Relaxed structures: Ge/Si0.75Ge0.125Sn0.125 on Si(001)

Each layer is strained to the substrate's lattice, and an alloy is one quasirandom cell.

Bulk Si0.75Ge0.125Sn0.125, strained in its (001) plane (4 Ge, 24 Si and 4 Sn atoms), relaxed in r2SCAN+rVV10:
32
Lattice="7.682 0 0 0 7.682 0 0 0 11.4259" pbc="T T T"
Sn 3.818 0.007 0.719
Si 3.804 3.814 0.725
Si 0.013 3.718 0.848
Si 0.019 0.147 0.867
Si 5.75 3.839 2.118
Si 1.917 3.804 2.161
Si 1.842 0.035 2.298
Si 5.84 0.002 2.253
Si 1.91 5.718 3.546
Si 5.782 5.721 3.549
Si 1.909 1.964 3.589
Ge 5.781 1.961 3.609
Si 3.797 2.037 4.896
Si 3.841 5.636 4.882
Si 0.059 1.938 5.014
Ge 0.013 5.737 5.018
Si 0.071 0.036 6.408
Sn 3.791 0.015 6.354
Si 0.031 3.798 6.41
Si 3.811 3.81 6.366
Si 5.763 3.728 7.669
Ge 5.87 0.129 7.808
Si 1.915 3.814 7.81
Si 1.837 0.015 7.952
Si 1.961 5.715 9.186
Sn 5.696 5.704 9.193
Si 1.889 1.959 9.296
Ge 5.803 2.004 9.307
Si 3.817 2.034 10.629
Si 3.705 5.629 10.693
Si 0.032 1.953 10.775
Sn 0.101 5.765 10.866

A superlattice of the two layers (54 Ge, 37 Si and 5 Sn atoms), relaxed in r2SCAN:
96
Lattice="7.682 0 0 0 7.682 0 0 0 34.5702" pbc="T T T"
Ge 7.676 0.015 0.659
Ge 7.677 3.825 0.722
Ge 3.84 3.873 0.661
Ge 3.841 7.658 0.663
Ge 1.932 3.853 2.148
Ge 1.916 7.673 2.128
Ge 5.761 7.676 2.132
Ge 5.745 3.85 2.152
Ge 1.929 1.917 3.588
Ge 5.75 1.917 3.594
Ge 1.916 5.767 3.608
Ge 5.762 5.767 3.606
Ge 0 1.921 5.046
Ge 3.838 1.917 5.063
Ge 3.84 5.766 5.061
Ge 7.68 5.763 5.067
Ge 0 0.006 6.521
Ge 3.84 0 6.52
Ge -0.001 3.837 6.52
Ge 3.84 3.842 6.519
Ge 1.924 0.001 7.979
Ge 5.757 0.001 7.978
Ge 1.92 3.84 7.983
Ge 5.761 3.84 7.983
Ge 1.926 1.917 9.441
Ge 5.756 1.916 9.442
Ge 1.925 5.765 9.441
Ge 5.758 5.765 9.441
Ge 0.001 1.904 10.89
Ge 3.841 1.923 10.913
Ge 0.001 5.776 10.893
Ge 3.841 5.758 10.914
Ge 0.002 3.838 12.315
Ge 0.002 0 12.378
Ge 3.841 0.001 12.374
Ge 3.842 3.839 12.385
Ge 1.925 0.002 13.845
Ge 5.759 0.001 13.841
Ge 1.884 3.835 13.806
Ge 5.801 3.837 13.804
Ge 1.896 1.936 15.295
Ge 5.792 1.935 15.288
Ge 1.898 5.742 15.278
Ge 5.788 5.744 15.276
Ge 3.848 2.032 16.698
Ge 3.845 5.644 16.685
Ge 7.681 1.902 16.81
Ge 0.001 5.775 16.783
Si 3.85 3.844 18.212
Si 7.681 3.851 18.171
Si 0.001 7.664 18.248
Sn 3.846 7.673 18.223
Si 1.893 3.853 19.543
Si 5.798 3.865 19.562
Si 1.813 7.664 19.708
Si 5.875 7.65 19.714
Si 1.874 1.966 20.947
Ge 5.827 1.96 21.023
Si 1.909 5.708 21.002
Si 5.791 5.714 21.025
Si 3.788 2.036 22.256
Si 3.84 5.631 22.333
Si 0.078 1.938 22.449
Ge 0.021 5.731 22.48
Sn 3.787 0.036 23.772
Si 3.807 3.785 23.781
Si 0.079 0.039 23.85
Si 0.037 3.79 23.855
Si 5.758 3.719 25.097
Ge 5.868 0.136 25.242
Si 1.921 3.806 25.244
Si 1.841 0.02 25.392
Si 1.959 5.71 26.618
Sn 5.694 5.7 26.627
Si 1.886 1.963 26.736
Ge 5.805 2.011 26.75
Si 3.813 2.036 28.06
Si 3.698 5.631 28.127
Si 0.035 1.971 28.224
Sn 0.104 5.748 28.316
Sn 3.807 0.013 29.573
Si 3.793 3.811 29.58
Si 0.024 0.155 29.719
Si 0.021 3.713 29.767
Si 5.712 3.838 30.991
Si 5.838 0.013 31.086
Si 1.952 3.792 31.076
Si 1.838 0.059 31.163
Si 1.924 5.748 32.406
Si 5.751 5.745 32.383
Si 1.933 1.947 32.528
Ge 5.735 1.948 32.468
Ge 7.674 5.727 33.805
Si 3.843 5.769 33.769
Si 3.824 1.923 33.884
Si 0.005 1.953 33.854
